Relaxed structures from a DFT study of interstitial Ni at the P core of the 30° Shockley partial in GaP (F-43m)

They can include metastable forms and reference structures, such as a clean host or a free molecule. Learned potentials proposed many of the starting structures, and made any amorphous part.

The defect in the perfect supercell (Ga288NiP288, charge +1, net moment 1 μB), relaxed in r2SCAN:
577
Lattice="20.0321 -18.8864 0 20.0321 18.8864 0 0 0 15.4207" pbc="T T T"
P 20.034 -16.529 -0.001
P 15.584 -13.377 -0.001
P 11.131 -10.232 -0.002
P 28.934 -3.942 0.001
P 35.631 -3.939 0.017
Ga 4.457 -3.15 -0.001
P 37.843 -0.788 0.002
P 31.159 -0.719 0.006
Ga 0.007 -0.001 0
Ga 26.704 0.004 -0.001
Ga 33.411 0.015 0.005
P 26.709 2.361 -0.001
P 33.392 2.369 0.002
Ga 28.933 3.151 0.001
Ga 35.62 3.151 0
P 28.937 5.509 0
Ga 31.163 6.295 -0.001
P 24.487 8.655 -0.001
Ga 26.713 9.442 -0.001
P 20.04 11.801 -0.001
P 26.713 11.802 -0.001
Ga 15.616 12.591 0.002
Ga 22.267 12.59 -0.001
P 22.263 14.95 0
Ga 17.827 15.741 0.004
Ga 31.164 -3.029 0.058
Ga 18.925 -15.738 1.927
P 18.921 -13.379 1.925
P 25.602 -13.376 1.921
Ga 14.471 -12.591 1.927
Ga 21.147 -12.594 1.924
P 14.47 -10.231 1.925
P 21.144 -10.233 1.923
P 27.833 -10.222 1.917
Ga 10.019 -9.444 1.926
Ga 16.695 -9.445 1.924
Ga 23.367 -9.449 1.925
P 10.019 -7.084 1.925
P 16.693 -7.085 1.924
P 23.355 -7.086 1.925
P 30.066 -7.043 1.864
Ga 12.244 -6.298 1.925
Ga 18.917 -6.297 1.923
Ga 25.567 -6.287 1.946
P 5.568 -3.937 1.926
P 12.244 -3.937 1.924
P 18.919 -3.937 1.923
P 25.596 -3.931 1.924
Ga 7.794 -3.15 1.925
Ga 14.469 -3.15 1.923
Ga 21.142 -3.148 1.924
Ga 27.819 -3.142 1.941
Ga 34.535 -3.134 1.942
P 1.118 -0.788 1.928
P 7.793 -0.789 1.924
P 14.469 -0.789 1.923
P 21.145 -0.788 1.923
P 27.819 -0.784 1.926
P 34.509 -0.779 1.935
Ga 3.345 -0.001 1.926
Ga 10.019 -0.004 1.923
Ga 16.694 -0.004 1.923
Ga 23.368 0.001 1.925
Ga 36.739 0.006 1.931
P 3.343 2.361 1.925
P 10.018 2.358 1.922
P 16.696 2.357 1.923
P 23.372 2.36 1.925
P 30.048 2.373 1.933
P 36.731 2.363 1.928
Ga 5.57 3.147 1.923
Ga 12.244 3.141 1.922
Ga 18.921 3.144 1.924
Ga 25.596 3.149 1.927
Ga 32.278 3.152 1.932
P 12.246 5.505 1.921
P 18.923 5.505 1.924
P 25.599 5.508 1.926
P 32.276 5.51 1.928
Ga 7.797 6.295 1.92
Ga 14.473 6.284 1.922
Ga 21.149 6.293 1.925
Ga 27.824 6.296 1.927
P 14.478 8.649 1.923
P 21.15 8.654 1.926
P 27.825 8.655 1.927
Ga 10.031 9.449 1.891
Ga 16.706 9.435 1.925
Ga 23.376 9.441 1.926
P 16.708 11.797 1.931
P 23.376 11.802 1.927
Ga 18.935 12.59 1.929
Ga 25.602 12.589 1.926
P 18.928 14.95 1.933
Ga 21.155 15.739 1.929
Ga 32.344 -6.291 1.963
P 32.297 -3.911 1.952
Ga 30.035 0.021 1.953
Ga 24.488 -12.593 3.849
P 24.489 -10.23 3.848
Ga 26.713 -9.444 3.847
P 26.722 -7.08 3.841
Ga 28.942 -6.27 3.831
P 13.357 2.358 3.849
Ga 8.906 3.145 3.849
Ga 15.583 3.142 3.85
P 8.906 5.509 3.848
P 15.585 5.504 3.85
Ga 11.129 6.297 3.841
P 11.127 8.668 3.835
Ga 13.36 9.426 3.848
P 20.037 -16.525 3.854
Ga 22.263 -15.739 3.853
P 15.583 -13.378 3.854
P 22.262 -13.378 3.851
Ga 17.809 -12.592 3.853
P 11.131 -10.231 3.854
P 17.807 -10.232 3.852
Ga 13.357 -9.444 3.853
Ga 20.032 -9.445 3.852
P 13.356 -7.084 3.852
P 20.028 -7.085 3.852
Ga 8.907 -6.297 3.853
Ga 15.581 -6.297 3.852
Ga 22.248 -6.296 3.855
P 8.906 -3.937 3.853
P 15.582 -3.937 3.851
P 22.257 -3.936 3.851
P 28.939 -3.919 3.86
P 35.626 -3.933 3.869
Ga 11.131 -3.151 3.852
Ga 17.806 -3.15 3.851
Ga 4.458 -3.149 3.855
Ga 24.479 -3.144 3.854
Ga 31.161 -3.133 3.883
P 4.455 -0.788 3.853
P 11.131 -0.789 3.851
P 17.808 -0.79 3.85
P 24.482 -0.786 3.853
P 31.166 -0.778 3.863
P 37.846 -0.786 3.858
Ga 0.009 0.001 3.856
Ga 6.681 -0.002 3.852
Ga 13.356 -0.004 3.85
Ga 20.032 -0.002 3.851
Ga 26.705 0.004 3.857
Ga 33.394 0.008 3.863
P 6.681 2.36 3.851
P 20.034 2.359 3.851
P 26.71 2.362 3.855
P 33.391 2.364 3.858
Ga 22.259 3.147 3.853
Ga 28.933 3.155 3.862
Ga 35.618 3.15 3.857
P 22.261 5.507 3.853
P 28.937 5.512 3.857
Ga 17.811 6.29 3.852
Ga 24.486 6.295 3.854
Ga 31.163 6.296 3.856
P 17.813 8.652 3.853
P 24.487 8.655 3.854
Ga 20.04 9.44 3.854
Ga 26.713 9.442 3.854
P 13.378 11.794 3.874
P 20.04 11.801 3.857
P 26.713 11.802 3.854
Ga 15.607 12.595 3.857
Ga 22.267 12.59 3.855
P 22.264 14.95 3.857
Ga 17.822 15.742 3.861
Ga 18.924 -15.739 5.782
P 18.923 -13.379 5.78
P 25.599 -13.38 5.777
Ga 14.47 -12.591 5.782
Ga 21.148 -12.592 5.779
P 14.469 -10.232 5.781
P 21.148 -10.232 5.777
P 27.824 -10.231 5.773
Ga 10.019 -9.445 5.782
Ga 16.695 -9.445 5.78
Ga 23.373 -9.445 5.776
P 10.018 -7.085 5.781
P 16.693 -7.085 5.779
P 23.376 -7.084 5.773
P 30.049 -7.081 5.757
Ga 12.244 -6.298 5.78
Ga 18.917 -6.297 5.779
Ga 25.6 -6.294 5.773
Ga 32.271 -6.29 5.785
P 5.568 -3.936 5.782
P 12.244 -3.937 5.779
P 18.919 -3.937 5.778
P 25.597 -3.934 5.779
P 32.281 -3.932 5.797
Ga 14.469 -3.15 5.779
Ga 7.794 -3.15 5.781
Ga 21.143 -3.148 5.778
Ga 27.816 -3.14 5.789
Ga 34.508 -3.143 5.794
P 1.118 -0.788 5.783
P 7.793 -0.789 5.779
P 14.469 -0.79 5.778
P 21.145 -0.788 5.779
P 27.823 -0.783 5.783
P 34.505 -0.785 5.788
Ga 3.344 -0.001 5.781
Ga 10.018 -0.003 5.778
Ga 16.694 -0.004 5.777
Ga 23.368 0.001 5.781
Ga 30.047 0.006 5.791
Ga 36.733 0.002 5.785
P 3.342 2.359 5.78
P 10.018 2.36 5.777
P 16.696 2.357 5.777
P 23.372 2.36 5.781
P 30.05 2.363 5.786
P 36.73 2.361 5.783
Ga 5.568 3.145 5.779
Ga 12.243 3.147 5.774
Ga 18.921 3.144 5.779
Ga 25.596 3.149 5.783
Ga 32.277 3.15 5.786
P 12.242 5.512 5.771
P 18.923 5.505 5.779
P 25.599 5.508 5.782
P 32.276 5.508 5.783
Ga 7.792 6.292 5.776
Ga 14.47 6.289 5.776
Ga 21.149 6.293 5.78
Ga 27.824 6.296 5.785
P 14.473 8.652 5.777
P 21.15 8.654 5.781
P 27.825 8.655 5.783
Ga 10.015 9.443 5.769
Ga 16.7 9.439 5.779
Ga 23.376 9.442 5.782
P 16.703 11.801 5.785
P 23.377 11.802 5.782
Ga 18.93 12.59 5.783
Ga 25.602 12.59 5.782
P 18.926 14.951 5.789
Ga 21.153 15.739 5.785
P 20.035 -16.527 7.709
Ga 22.261 -15.741 7.707
P 15.583 -13.379 7.709
P 22.26 -13.38 7.706
Ga 17.809 -12.592 7.708
Ga 24.485 -12.595 7.705
P 11.131 -10.233 7.71
P 17.808 -10.232 7.707
P 24.485 -10.233 7.703
Ga 13.356 -9.445 7.708
Ga 20.034 -9.445 7.705
Ga 26.708 -9.447 7.701
P 13.355 -7.085 7.707
P 20.034 -7.085 7.704
P 26.71 -7.086 7.699
Ga 8.907 -6.297 7.708
Ga 15.579 -6.298 7.706
Ga 22.259 -6.297 7.702
Ga 28.93 -6.295 7.691
P 8.906 -3.937 7.708
P 15.582 -3.937 7.706
P 22.257 -3.937 7.705
P 28.936 -3.935 7.708
P 35.616 -3.935 7.72
Ga 11.131 -3.15 7.707
Ga 4.456 -3.149 7.71
Ga 17.806 -3.15 7.706
Ga 24.479 -3.147 7.705
Ga 31.159 -3.144 7.724
P 4.454 -0.789 7.709
P 11.131 -0.789 7.705
P 17.807 -0.789 7.705
P 24.484 -0.788 7.707
P 31.164 -0.787 7.715
P 37.842 -0.788 7.713
Ga 0.005 -0.001 7.71
Ga 6.681 -0.003 7.707
Ga 13.356 -0.002 7.704
Ga 20.031 -0.002 7.706
Ga 26.706 0.004 7.71
Ga 33.39 0.002 7.715
P 6.679 2.358 7.706
P 13.356 2.36 7.702
P 20.034 2.359 7.706
P 26.71 2.361 7.71
P 33.39 2.36 7.712
Ga 8.905 3.143 7.704
Ga 15.583 3.141 7.703
Ga 22.258 3.147 7.708
Ga 28.936 3.147 7.714
Ga 35.617 3.148 7.711
P 8.905 5.506 7.702
P 15.585 5.502 7.701
P 22.26 5.507 7.708
P 28.938 5.506 7.712
Ga 11.129 6.291 7.7
Ga 17.81 6.29 7.705
Ga 24.486 6.294 7.709
Ga 31.163 6.294 7.711
P 11.13 8.655 7.696
P 17.812 8.652 7.706
P 24.487 8.654 7.709
Ga 13.356 9.436 7.701
Ga 20.038 9.44 7.708
Ga 26.713 9.443 7.71
P 13.361 11.799 7.699
P 20.04 11.801 7.709
P 26.713 11.803 7.709
Ga 15.588 12.592 7.708
Ga 22.266 12.59 7.71
P 22.261 14.95 7.713
Ga 17.812 15.739 7.715
Ga 18.922 -15.741 9.636
P 18.921 -13.381 9.635
P 25.597 -13.382 9.632
Ga 14.47 -12.593 9.637
Ga 21.146 -12.594 9.634
P 14.469 -10.233 9.636
P 21.146 -10.233 9.633
P 27.822 -10.235 9.628
Ga 10.019 -9.444 9.636
Ga 16.694 -9.446 9.634
Ga 23.37 -9.447 9.63
P 10.018 -7.084 9.636
P 16.693 -7.085 9.633
P 23.37 -7.086 9.63
P 30.045 -7.088 9.622
Ga 12.243 -6.297 9.635
Ga 18.916 -6.298 9.63
Ga 25.593 -6.297 9.625
Ga 32.264 -6.293 9.609
P 5.568 -3.937 9.637
P 12.244 -3.937 9.634
P 18.919 -3.937 9.633
P 25.593 -3.937 9.633
Ga 7.794 -3.151 9.635
Ga 14.469 -3.15 9.633
Ga 21.143 -3.149 9.632
Ga 27.812 -3.144 9.627
Ga 34.501 -3.147 9.646
P 1.115 -0.789 9.638
P 7.793 -0.79 9.634
P 14.469 -0.789 9.632
P 21.145 -0.789 9.633
P 27.822 -0.788 9.637
P 34.502 -0.79 9.642
Ga 3.342 -0.003 9.636
Ga 10.018 -0.004 9.633
Ga 16.694 -0.004 9.633
Ga 23.368 0 9.633
Ga 30.048 -0.005 9.643
Ga 36.73 -0.001 9.639
P 3.34 2.358 9.635
P 10.018 2.357 9.632
P 16.695 2.358 9.632
P 23.372 2.36 9.635
P 30.051 2.355 9.642
P 36.728 2.358 9.638
Ga 5.566 3.143 9.633
Ga 12.243 3.142 9.63
Ga 18.92 3.144 9.633
Ga 25.596 3.148 9.637
Ga 32.276 3.145 9.64
P 12.244 5.505 9.627
P 18.922 5.505 9.633
P 25.599 5.508 9.637
P 32.276 5.505 9.638
Ga 7.79 6.289 9.63
Ga 14.472 6.282 9.628
Ga 21.148 6.293 9.635
Ga 27.824 6.296 9.637
P 14.476 8.644 9.622
P 21.149 8.654 9.635
P 27.825 8.655 9.637
Ga 10.014 9.436 9.623
Ga 16.701 9.437 9.633
Ga 23.376 9.441 9.636
P 16.704 11.799 9.63
P 23.376 11.802 9.637
Ga 18.931 12.589 9.635
Ga 25.602 12.589 9.637
P 18.918 14.949 9.644
Ga 21.147 15.737 9.641
P 32.273 -3.937 9.655
Ga 28.929 -6.293 11.545
P 13.389 11.771 11.502
P 20.033 -16.529 11.564
Ga 22.26 -15.743 11.563
P 15.582 -13.383 11.565
P 22.258 -13.382 11.561
Ga 17.807 -12.595 11.563
Ga 24.484 -12.598 11.559
P 11.131 -10.232 11.564
P 17.806 -10.234 11.562
P 24.483 -10.235 11.558
Ga 26.706 -9.452 11.553
Ga 13.357 -9.445 11.563
Ga 20.03 -9.447 11.559
P 13.356 -7.085 11.562
P 20.026 -7.086 11.557
P 26.709 -7.089 11.554
Ga 8.906 -6.297 11.563
Ga 15.581 -6.298 11.561
Ga 22.246 -6.297 11.551
P 8.906 -3.937 11.563
P 15.582 -3.937 11.561
P 22.256 -3.937 11.56
P 28.922 -3.939 11.557
P 35.602 -3.939 11.58
Ga 11.131 -3.151 11.562
Ga 17.806 -3.15 11.56
Ga 31.141 -3.164 11.581
Ga 4.457 -3.15 11.564
Ga 24.479 -3.145 11.558
P 4.454 -0.79 11.563
P 11.131 -0.79 11.561
P 17.807 -0.79 11.56
P 24.482 -0.787 11.562
P 31.164 -0.802 11.573
P 37.839 -0.791 11.568
Ga 0.004 -0.003 11.566
Ga 6.68 -0.004 11.562
Ga 13.356 -0.004 11.56
Ga 20.031 -0.002 11.561
Ga 26.704 0.001 11.561
Ga 33.388 -0.005 11.569
P 6.679 2.357 11.561
P 13.357 2.357 11.558
P 20.033 2.358 11.561
P 26.71 2.36 11.565
P 33.388 2.354 11.568
Ga 8.905 3.14 11.559
Ga 15.583 3.141 11.56
Ga 22.258 3.147 11.562
Ga 35.615 3.144 11.566
Ga 28.934 3.152 11.563
P 8.904 5.503 11.557
P 15.584 5.503 11.558
P 22.26 5.507 11.563
P 28.937 5.509 11.564
Ga 11.129 6.284 11.555
Ga 17.811 6.29 11.561
Ga 24.486 6.295 11.564
Ga 31.163 6.295 11.564
P 11.129 8.649 11.551
P 17.813 8.652 11.56
P 24.487 8.654 11.564
Ga 13.362 9.404 11.551
Ga 20.039 9.44 11.563
Ga 26.713 9.442 11.564
P 20.039 11.801 11.563
P 26.713 11.802 11.564
Ga 15.611 12.591 11.559
Ga 22.266 12.589 11.564
P 22.262 14.949 11.565
Ga 17.806 15.737 11.574
Ga 32.347 -6.385 13.41
Ga 18.92 -15.745 13.492
P 18.918 -13.384 13.49
P 25.597 -13.383 13.487
Ga 14.47 -12.592 13.491
Ga 21.144 -12.597 13.488
P 14.469 -10.232 13.491
P 21.142 -10.236 13.487
P 27.823 -10.237 13.481
Ga 23.365 -9.451 13.482
Ga 10.019 -9.445 13.491
Ga 16.694 -9.445 13.489
P 10.019 -7.085 13.491
P 16.693 -7.085 13.489
P 23.351 -7.088 13.48
P 30.044 -7.091 13.485
Ga 12.244 -6.298 13.49
Ga 18.917 -6.297 13.487
Ga 25.561 -6.29 13.453
P 32.242 -3.977 13.538
P 5.568 -3.937 13.492
P 12.244 -3.937 13.489
P 18.919 -3.937 13.488
P 25.594 -3.933 13.49
Ga 7.794 -3.151 13.491
Ga 14.469 -3.151 13.489
Ga 34.501 -3.169 13.527
Ga 21.142 -3.148 13.487
Ga 27.819 -3.146 13.48
P 1.117 -0.789 13.493
P 7.793 -0.79 13.49
P 14.469 -0.79 13.488
P 21.145 -0.789 13.489
P 27.818 -0.788 13.492
P 34.493 -0.805 13.498
Ga 3.344 -0.003 13.491
Ga 10.018 -0.005 13.489
Ga 16.694 -0.004 13.488
Ga 23.368 0.001 13.489
Ga 30.035 0.013 13.476
Ga 36.727 -0.009 13.496
P 3.341 2.358 13.49
P 10.018 2.357 13.487
P 16.696 2.357 13.488
P 23.371 2.36 13.49
P 30.048 2.368 13.492
P 36.724 2.352 13.494
Ga 5.567 3.142 13.488
Ga 12.244 3.14 13.486
Ga 18.921 3.144 13.489
Ga 25.596 3.148 13.491
Ga 32.277 3.15 13.492
P 12.246 5.503 13.482
P 18.923 5.505 13.489
P 25.598 5.508 13.492
P 32.276 5.508 13.492
Ga 7.791 6.284 13.484
Ga 14.473 6.283 13.487
Ga 21.148 6.293 13.49
Ga 27.824 6.296 13.492
P 14.478 8.649 13.485
P 21.149 8.654 13.491
P 27.825 8.655 13.492
Ga 10.02 9.421 13.486
Ga 16.705 9.435 13.489
Ga 23.376 9.441 13.492
P 16.706 11.798 13.49
P 23.376 11.802 13.492
Ga 18.934 12.589 13.492
Ga 25.602 12.589 13.492
P 18.925 14.949 13.495
Ga 21.153 15.737 13.493
Ni 31.02 -5.498 15.296
Ga 22.26 -15.744 15.418
P 22.255 -13.384 15.417
Ga 17.809 -12.592 15.418
Ga 24.48 -12.604 15.415
P 17.807 -10.232 15.417
P 24.471 -10.243 15.414
Ga 26.697 -9.485 15.41
Ga 13.357 -9.445 15.418
Ga 20.032 -9.446 15.416
P 13.356 -7.085 15.418
P 20.029 -7.085 15.415
P 26.605 -7.119 15.408
Ga 8.907 -6.298 15.419
Ga 15.581 -6.298 15.417
Ga 22.25 -6.295 15.414
Ga 28.76 -6.341 15.379
P 8.906 -3.937 15.418
P 15.582 -3.937 15.416
P 22.256 -3.936 15.416
Ga 11.131 -3.151 15.417
Ga 17.806 -3.15 15.416
Ga 24.477 -3.145 15.417
P 4.455 -0.789 15.419
P 11.131 -0.79 15.416
P 17.807 -0.79 15.416
P 24.482 -0.787 15.418
Ga 6.681 -0.003 15.418
Ga 13.357 -0.004 15.416
Ga 20.031 -0.002 15.416
P 6.68 2.358 15.416
P 13.357 2.358 15.415
P 20.034 2.359 15.417
Ga 8.905 3.141 15.415
Ga 15.583 3.141 15.415
Ga 22.258 3.147 15.418
P 8.906 5.505 15.413
P 15.585 5.503 15.415
P 22.26 5.507 15.418
Ga 11.133 6.277 15.412
Ga 17.812 6.29 15.417
Ga 24.486 6.295 15.419
P 11.141 8.643 15.404
P 17.813 8.652 15.417
Ga 13.366 9.418 15.415
Ga 20.04 9.44 15.419
P 13.384 11.793 15.413
